Relaxed structures: amorphous Zn64Sn31Ga5 oxide

A learned potential made each cell by melting and quenching, and DFT then relaxed it at 0 K.

A cell of the glass, with its volume free (Ga2O56Sn13Zn27), relaxed in r2SCAN+rVV10:
98
Lattice="10.5785 0 0 0 10.5785 0 0 0 10.5785" pbc="T T T"
Sn 8.834 1.089 0.093
Sn 2.463 5.78 0.141
Sn 6.032 2.913 0.223
O 6.915 7.257 0.215
Sn 6.411 9.201 0.266
Zn 5.339 6.155 0.419
Zn 2.956 2.915 0.7
O 2.261 7.742 0.829
O 4.058 4.65 0.981
O 9.462 4.782 0.966
O 9.769 7.603 1.134
O 7.867 10.271 1.123
O 7.739 2.487 1.205
Ga 1.297 0.562 1.54
O 10.184 1.393 1.571
O 1.535 5.388 1.906
Zn 8.106 6.78 1.867
Sn 3.751 8.627 1.985
Zn 9.213 9.322 2.132
O 5.582 9.499 2.1
O 5.195 2.681 2.154
Ga 8.449 3.898 2.158
O 7.008 5.115 2.189
O 2.117 2.304 2.274
O 4.683 6.785 2.317
Sn 0.809 7.28 2.331
O 2.963 10.461 2.323
O 0.518 9.513 2.382
Sn 5.178 4.65 2.869
Zn 3.841 1.483 3.003
Zn 1.856 4.007 3.232
O 8.023 8.212 3.231
Zn 9.594 1.583 3.402
O 2.428 7.939 3.504
O 10.228 6.426 3.676
O 9.017 3.406 3.803
Zn 6.742 9.596 3.755
O 3.592 4.639 4.068
Zn 1.427 9.812 4.107
O 8.121 0.452 4.219
Zn 3.78 6.714 4.278
O 0.376 0.872 4.553
O 6.039 3.588 4.574
Zn 10.159 4.77 4.683
Zn 9.004 7.577 4.824
O 5.103 9.104 4.792
O 5.847 6.268 4.86
O 3.527 1.552 4.968
Zn 7.181 1.885 5.126
O 1.248 3.859 5.115
O 10.57 8.69 5.415
Zn 4.307 3.239 5.474
Zn 9.524 10.41 5.535
Zn 1.498 1.949 5.621
O 8.764 5.737 5.727
Sn 7.004 4.885 5.84
O 2.399 9.781 5.808
O 7.681 8.502 6.148
Sn 4.239 10.479 6.124
O 6.024 0.813 6.241
O 3.264 6.868 6.151
Sn 5.833 7.783 6.228
Zn 2.294 5.081 6.318
Sn 1.592 8.054 6.485
O 7.623 3.145 6.573
O 0.829 6.236 6.799
O 3.751 3.99 7.197
O 9.527 0.159 7.417
Zn 9.66 6.184 7.436
O 4.682 8.837 7.448
O 1.476 1.76 7.543
O 6.351 6.06 7.457
Zn 8.362 9.2 7.895
O 4.058 0.785 7.991
Zn 6.116 0.755 8.151
Zn 8.482 2.847 8.182
Zn 3.07 2.529 8.346
Zn 4.837 5.124 8.326
O 1.557 8.91 8.382
Sn 0.614 0.316 8.61
O 9.026 4.718 8.633
O 8.936 7.5 8.63
Zn 3.482 8.284 8.878
O 6.867 9.765 9.023
Zn 7.617 6.112 9.218
O 7.18 1.842 9.407
O 9.947 2.3 9.43
O 3.905 6.446 9.451
O 0.738 6.157 9.732
O 6.184 4.649 9.799
Zn 3.687 0.287 9.857
O 1.917 3.849 9.888
Zn 10.364 7.965 9.886
Sn 10.482 4.292 9.956
O 9.952 10.059 9.959
O 4.317 2.166 10.108
O 1.842 0.668 10.293
O 4.355 9.163 10.466

A cell of the glass, with its volume free (Ga2O56Sn13Zn27), relaxed in r2SCAN+rVV10:
98
Lattice="10.5352 0 0 0 10.5352 0 0 0 10.5352" pbc="T T T"
Sn 3.076 8.95 0.175
Sn 5.746 1.218 0.597
O 4.523 4.917 0.84
O 7.228 5.632 0.772
O 4.384 7.528 0.802
Zn 0.423 0.665 0.961
O 10.135 2.471 0.975
O 1.712 7.523 1.042
O 6.858 2.904 1.095
O 1.866 4.465 1.097
Zn 7.924 9.132 1.243
O 9.617 6.83 1.474
O 6.826 0.107 1.844
Zn 2.987 6.104 1.839
O 9.777 9.638 1.762
O 4.481 1.99 2.06
Zn 8.562 2.767 2.066
O 3.444 9.531 2.059
Zn 1.023 3.137 2.268
Zn 5.362 3.822 2.297
O 1.585 1.287 2.473
Sn 7.964 6.15 2.521
Sn 0.364 8.029 2.476
O 6.949 7.932 2.668
Zn 5.012 8.475 2.718
Sn 3.378 0.649 3.092
O 8.874 4.461 3.129
O 8.917 1.581 3.527
O 6.313 5.124 3.501
O 3.86 6.929 3.477
Zn 9.983 0.013 3.568
O 1.097 6.445 3.562
Zn 7.032 0.653 3.721
O 0.907 9.312 3.941
O 5.126 10.21 3.967
O 0.674 3.657 4.091
O 3.919 4.014 4.231
O 8.923 6.889 4.243
Sn 10.233 5.372 4.617
Zn 7.546 8.27 4.55
O 6.495 2.221 4.796
Sn 4.804 5.77 4.797
O 2.993 1.328 4.939
Zn 7.364 3.965 4.853
Zn 2.22 7.273 4.919
O 8.393 9.926 4.855
Zn 9.805 2.427 4.995
Zn 2.27 3.219 4.987
Zn 4.64 2.423 5.172
O 5.944 7.578 5.52
Zn 4.876 9.412 5.68
Zn 1.735 10.141 5.725
O 9.116 4.069 5.807
O 3.076 8.724 5.847
O 0.224 1.071 5.992
O 6.085 5.026 6.238
O 3.372 6.023 6.316
O 0.723 6.143 6.276
Zn 6.421 1.511 6.745
Sn 9.164 10.242 6.713
O 1.578 3.47 6.803
O 0.275 9.098 6.846
O 8.238 1.432 7.07
O 4.773 2.495 7.128
Sn 6.77 6.745 7.222
O 8.615 6.273 7.289
O 5.393 10.391 7.284
Ga 1.882 5.187 7.52
Zn 10.165 7.345 7.508
Zn 3.517 7.683 7.459
O 7.747 8.896 7.48
O 2.351 0.293 7.708
Zn 9.336 4.561 7.688
Sn 1.098 1.799 7.78
Zn 4.94 4.266 7.77
Zn 4.051 1.006 8.36
O 5.325 7.637 8.364
O 10.221 0.573 8.616
O 3.342 4.942 8.723
Ga 0.954 9.464 8.756
O 0.456 5.303 8.892
O 6.303 5.264 8.874
O 2.47 8.213 8.916
Sn 6.338 9.482 8.852
Zn 8.606 1.603 9.047
O 8.903 3.483 9.192
O 10.205 8.203 9.245
O 1.663 2.636 9.523
O 7.066 0.68 9.631
O 4.577 2.34 9.826
O 4.672 10.171 10.013
Zn 7.362 4.083 10.149
Zn 0.152 3.781 10.177
Sn 3.219 3.726 10.321
Zn 0.243 6.762 10.318
O 6.999 8.236 10.289
Sn 5.75 6.557 10.354
O 1.597 10.241 10.37

A cell of the glass, with its volume free (Ga2O56Sn13Zn27), relaxed in r2SCAN+rVV10:
98
Lattice="10.5737 0 0 0 10.5737 0 0 0 10.5737" pbc="T T T"
Zn 2.663 0.806 0.186
O 8.359 4.474 0.319
O 5.478 7.833 0.425
O 7.152 2.169 0.463
Zn 1.054 2.822 0.569
O 0.659 0.862 0.743
Sn 7.301 8.718 0.665
O 5.718 5.059 0.8
O 0.437 5.888 0.804
O 2.745 7.771 0.754
Ga 4.353 3.729 1.081
O 2.881 2.533 1.165
Zn 5.792 1.033 1.327
Sn 8.715 2.793 1.548
Sn 4.31 6.804 1.699
O 0.09 9.106 1.689
Zn 7.309 5.56 1.752
O 3.231 5.095 1.885
Zn 10.068 7.239 1.893
O 10.526 3.376 2.014
O 8.033 7.34 2.003
O 6.561 9.977 2.018
Zn 2 8.742 2.4
O 8.984 1.064 2.469
O 5.159 2.642 2.526
Zn 1.177 4.922 2.476
Ga 0.145 0.356 2.602
O 2.106 0.229 2.835
O 7.894 3.99 3.013
O 3.812 8.381 2.978
Zn 2.977 2.089 3.095
O 5.196 6.236 3.449
Zn 7.671 0.054 3.483
O 0 6.278 3.506
O 2.065 3.673 3.867
Zn 7.393 7.8 3.884
Zn 3.623 4.868 4.017
Sn 6.409 3.165 4.091
Zn 9.17 5.145 4.34
O 1.24 8.678 4.337
O 0.13 0.589 4.531
O 8.477 9.256 4.499
O 6.648 1.29 4.663
O 7.547 6.089 4.715
Sn 4.27 7.664 4.786
O 3.507 1.323 4.88
O 2.655 6.348 4.878
O 5.879 8.916 4.881
Sn 1.998 10.487 4.896
O 5.052 4.068 5.219
Zn 5.075 0.129 5.415
Sn 0.747 7.043 5.386
Zn 1.21 3.748 5.578
O 10.469 5.211 5.842
O 3.494 9.312 5.828
Zn 9.67 10.102 5.83
O 7.577 3.704 5.892
Zn 7.285 9.061 6.231
Zn 3.989 2.668 6.291
Sn 6.518 5.504 6.33
O 4.811 6.572 6.435
O 9.944 8.172 6.534
O 10.536 2.583 6.578
Zn 7.167 1.801 6.697
O 1.588 0.078 6.912
O 2.689 3.881 6.951
O 8.061 0.055 7.053
O 5.239 1.367 7.092
O 7.293 7.343 7.122
Zn 9.26 3.914 7.16
O 1.83 7.341 7.197
Zn 3.152 5.843 7.257
Sn 2.638 9.068 7.724
Sn 0.948 1.758 8.044
Sn 9.068 7.365 8.179
O 6.174 5.202 8.318
O 9.238 5.415 8.35
O 7.838 2.661 8.439
O 4.425 8.631 8.503
Zn 5.827 7.223 8.706
O 10.222 0.496 8.771
Zn 8.307 0.803 8.95
Zn 4.707 1.312 8.913
O 2.737 1.798 8.902
Zn 2.877 3.798 9.02
O 3.002 5.664 9.226
O 0.652 3.386 9.363
O 10.53 7.9 9.495
O 7.636 7.588 9.621
O 2.039 9.724 9.578
Sn 6.747 3.857 9.717
O 4.847 3.126 9.842
Zn 10.091 4.919 9.99
Zn 1.655 6.715 10.073
Sn 0.038 9.768 10.269
Zn 3.98 9.024 10.381
O 8.545 10.065 10.412
O 4.575 0.303 10.572

A cell of the glass, with its volume free (Ga2O56Sn13Zn27), relaxed in r2SCAN+rVV10:
98
Lattice="10.5657 0 0 0 10.5657 0 0 0 10.5657" pbc="T T T"
Ga 2.95 2.43 0.122
Zn 0.72 4.378 0.109
Sn 5.85 0.79 0.213
O 1.844 0.954 0.25
O 2.49 8.808 0.504
O 6.864 4.273 0.572
O 4.227 4.979 0.626
O 1.489 6.095 0.646
Sn 8.989 10.521 0.596
O 9.364 6.937 0.721
O 4.614 2.192 0.937
Ga 4.257 8.554 1.119
O 9.76 3.681 1.153
O 7.579 1.487 1.292
O 2.058 3.372 1.451
O 5.291 9.989 1.588
Zn 7.925 7.368 1.949
Zn 1.695 10.143 1.929
Zn 0.506 2.319 2.012
Zn 5.754 4.757 1.997
O 10.367 0.524 2.108
Zn 3.026 5.423 2.05
Sn 0.297 6.885 2.076
O 8.472 9.247 2.113
O 6.422 6.522 2.609
O 3.762 7.546 2.621
Zn 3.732 2.51 2.719
O 2.981 0.538 2.912
Zn 9.274 4.444 2.878
O 0.73 8.659 2.984
Zn 7.164 1.905 3.173
O 1.628 5.903 3.348
O 9.384 6.299 3.345
Zn 4.805 10.441 3.4
O 4.595 4.319 3.484
Sn 9.592 9.83 3.684
O 5.383 1.71 3.76
O 0.197 3.219 3.787
O 8.12 3.452 4.047
Sn 5.225 7.156 4.048
O 8.349 0.772 4.291
Zn 2.239 7.83 4.269
O 5.505 9.066 4.508
O 2.802 2.698 4.629
Zn 1.701 4.332 4.582
Zn 2.303 0.853 4.689
O 0.33 0.421 4.969
Sn 9.576 2.164 4.977
O 8.759 8.618 5.02
Sn 4.745 2.948 5.282
O 3.601 6.844 5.299
Zn 9.541 6.877 5.252
Zn 7.382 4.607 5.479
O 6.189 6.141 5.545
O 2.721 9.681 5.521
O 0.737 7.777 5.705
O 6.536 3.052 6.227
Zn 4.745 9.696 6.185
O 4.555 1.183 6.441
O 1.178 4.793 6.409
O 3.962 4.292 6.534
O 8.816 5.533 6.46
Sn 1.026 9.609 6.598
Zn 8.263 9.302 6.73
O 9.725 2.65 6.865
Sn 4.657 6.15 6.913
Zn 1.61 6.646 6.975
O 6.674 10.206 7.28
Zn 6.468 1.559 7.428
O 4.924 8.112 7.441
O 9.873 10.114 7.448
Sn 10.16 4.551 7.672
Zn 2.555 4.048 7.88
O 1.7 0.637 7.957
Zn 3.654 1.171 8.092
Zn 10.313 1.354 8.216
Zn 7.59 5.897 8.203
O 1.828 8.542 8.244
O 3.048 6.043 8.34
O 7.844 7.828 8.369
O 5.75 5.415 8.494
O 0.104 6.417 8.48
Sn 6.126 8.945 8.822
O 0.897 3.601 8.935
O 8.62 4.391 8.952
O 3.651 2.888 9.054
O 6.583 2.174 9.343
O 4.642 10.478 9.331
Zn 1.737 6.98 9.544
Zn 9.493 7.693 9.468
Sn 1.681 9.966 9.624
Zn 5.392 3.791 9.77
Zn 4.482 6.233 9.828
O 9.447 1.522 9.918
O 7.295 10.008 10.138
O 10.382 9.371 10.208
O 5.31 7.84 10.343
Sn 8.237 3.073 10.435

A cell of the glass, with its volume free (Ga2O56Sn13Zn27), relaxed in r2SCAN+rVV10:
98
Lattice="10.5776 0 0 0 10.5776 0 0 0 10.5776" pbc="T T T"
O 0.297 2.601 0.064
O 1.612 0 0.156
O 4.214 3.529 0.163
O 5.776 5.709 0.333
Zn 1.949 5.773 0.673
Sn 5.994 7.715 0.667
O 6.568 1.921 0.921
Zn 4.622 1.854 1.019
O 1.374 7.56 1.39
O 6.406 9.607 1.351
O 9.331 0.506 1.55
Ga 4.699 4.742 1.509
O 3.591 9.406 1.662
Zn 1.176 3.024 1.841
Zn 2.221 0.473 1.911
Zn 9.041 4.422 1.875
O 0.357 4.87 2.049
O 3.009 2.157 2.14
O 3.119 5.396 2.137
Zn 7.87 1.517 2.211
O 5.666 7.524 2.644
O 9.098 7.929 2.647
Zn 0.008 6.744 2.66
O 7.796 5.629 2.795
Ga 2.363 8.415 2.824
Zn 9.684 9.714 2.806
O 5.336 3.815 2.957
Sn 5.222 9.591 3.103
O 1.198 9.898 3.066
O 8.294 3.048 3.213
O 0.466 2.068 3.359
O 5.35 1 3.519
Zn 2.082 5.15 3.776
Sn 7.47 7.396 3.754
Zn 3.917 2.571 3.857
O 1.573 7.087 3.94
Sn 6.918 4.345 4.064
O 3.637 9.056 4.303
O 6.765 9.197 4.412
Zn 9.834 3.117 4.522
Sn 0.847 0.588 4.667
O 9.607 10.302 4.671
O 6.232 6.12 5.024
O 3.274 4.154 5.066
O 0.694 4.454 5.061
Zn 6.112 1.491 5.234
O 2.656 1.485 5.251
O 8.701 7.213 5.387
O 8.508 4.362 5.496
O 5.925 3.467 5.628
Zn 2.034 7.801 5.643
Zn 4.564 5.344 5.865
Zn 9.965 5.694 5.908
Zn 9.803 8.749 5.877
Zn 3.51 10.266 5.947
O 1.346 9.618 5.987
O 0.12 1.955 6.095
O 7.745 1.764 6.285
Sn 1.884 3.201 6.308
Zn 6.735 9.62 6.341
O 5.277 0.333 6.527
Zn 7.259 6.676 6.716
O 0.371 7.123 6.838
O 3.195 6.856 6.866
Sn 7.393 3.658 7.097
O 8.619 9.718 7.161
Sn 9.217 1.069 7.387
O 6.465 8.185 7.604
O 5.29 5.475 7.706
O 3.366 2.866 7.75
O 0.99 4.393 7.79
O 8.049 5.401 7.949
Zn 1.265 9.761 7.934
Zn 4.739 7.397 8.047
O 3.195 10.188 8.029
Zn 4.449 1.196 8.12
O 9.058 2.982 8.195
Sn 1.658 6.398 8.221
O 0.297 0.762 8.437
O 6.111 3.017 8.584
Zn 8.137 8.774 8.83
Sn 4.368 4.198 8.916
O 1.782 8.252 9.147
O 8.217 0.843 9.421
Sn 10.272 4.053 9.379
O 2.969 5.573 9.506
Zn 7.471 5.665 9.776
O 0.301 5.951 9.815
O 9.734 9.245 9.844
O 4.593 8.124 9.867
O 4.663 0.549 10.039
Zn 7.468 2.688 9.976
Sn 3.254 9.6 10.009
O 7.651 7.521 10.204
Sn 10.215 0.562 10.348
Zn 6.629 0.22 10.445
Zn 0.25 7.955 10.507
O 8.577 4.234 10.569

A cell of the glass, with its volume free (Ga2O58Sn14Zn27), relaxed in r2SCAN+rVV10:
101
Lattice="10.6979 0 0 0 10.6979 0 0 0 10.6979" pbc="T T T"
O 0.129 7.239 0.043
O 2.125 2.64 0.247
O 5.352 7.766 0.17
Zn 7.41 4.698 0.407
O 6.534 0.005 0.544
Sn 8.216 1.17 0.608
O 10.093 2.096 1.123
O 2.602 8.117 1.218
O 4.061 0.362 1.341
O 0.382 4.949 1.255
O 4.302 3.626 1.515
Sn 1.134 6.805 1.742
Ga 8.887 8.624 1.666
O 9.115 10.465 1.944
Sn 3.052 2.021 1.982
Zn 5.643 7.583 2.029
Zn 9.753 3.944 2.204
O 7.151 1.749 2.328
O 7.869 4.711 2.303
Zn 2.935 9.684 2.319
O 1.697 0.61 2.458
O 7.536 7.794 2.552
O 10.338 7.878 2.649
Sn 5.795 0.3 2.657
Sn 10.527 0.927 2.807
Zn 3.849 4.867 2.919
O 5.053 9.199 3.043
Zn 6.783 3.36 3.29
O 2.142 6.021 3.256
O 2.453 3.269 3.484
Zn 8.489 6.347 3.466
O 4.753 6.542 3.46
O 4.384 1.441 3.556
O 9.884 2.575 3.661
O 10.057 5.148 4.05
O 2.191 8.985 4.017
O 5.213 3.923 4.333
Zn 3.187 7.373 4.291
Zn 1.294 4.657 4.355
Zn 0.25 8.713 4.356
Zn 6.301 8.625 4.573
O 6.814 10.566 4.569
O 10.331 10.637 4.553
Zn 5.751 5.765 4.943
O 7.267 6.932 5.024
Zn 8.372 0.762 5.127
Sn 3.639 2.563 5.086
O 7.687 2.791 5.115
Sn 9.427 3.732 5.346
O 2.39 1.037 5.518
Zn 3.075 9.875 5.548
O 10.197 7.625 5.755
O 2.556 4.2 5.866
O 4.844 9.17 6.022
O 2.476 7.113 6.133
O 0.27 2.802 6.163
Sn 0.527 0.768 6.333
Zn 6.216 3.359 6.285
Zn 5.82 0.163 6.484
O 4.986 1.889 6.451
Zn 8.536 6.814 6.499
O 5.115 5.217 6.697
O 9.266 0.684 6.826
O 9.158 4.985 6.84
O 1.431 9.682 6.79
Sn 3.161 5.616 7.23
Sn 0.802 7.773 7.262
Zn 1.437 3.294 7.647
Zn 5.4 8.473 7.767
O 7 3.909 7.945
O 1.042 5.838 8.041
O 7.118 7.074 8.029
O 1.367 1.312 8.195
O 6.731 9.995 8.15
Zn 8.686 10.183 8.224
Ga 6.032 5.598 8.342
O 9.856 8.496 8.333
O 3.067 4.032 8.435
O 4.34 6.836 8.45
Zn 8.86 3.959 8.535
Zn 2.324 10.256 8.681
O 1.878 8.253 8.953
O 0.039 3.471 9.188
O 4.115 9.562 9.19
Zn 6.24 2.776 9.263
Zn 8.639 7.234 9.323
O 9.363 0.622 9.719
O 4.586 2.167 9.713
O 8.956 5.43 9.891
O 5.642 4.862 10.047
Sn 0.402 5.362 9.953
Zn 0.161 9.035 10.007
Sn 0.491 1.624 10.077
Sn 3.465 7.696 10.11
Zn 6.583 9.09 10.106
Zn 4.708 0.367 10.219
Sn 3.716 3.944 10.315
O 7.802 2.882 10.364
O 1.262 10.515 10.441
O 2.591 5.736 10.588
O 8.427 8.651 10.597
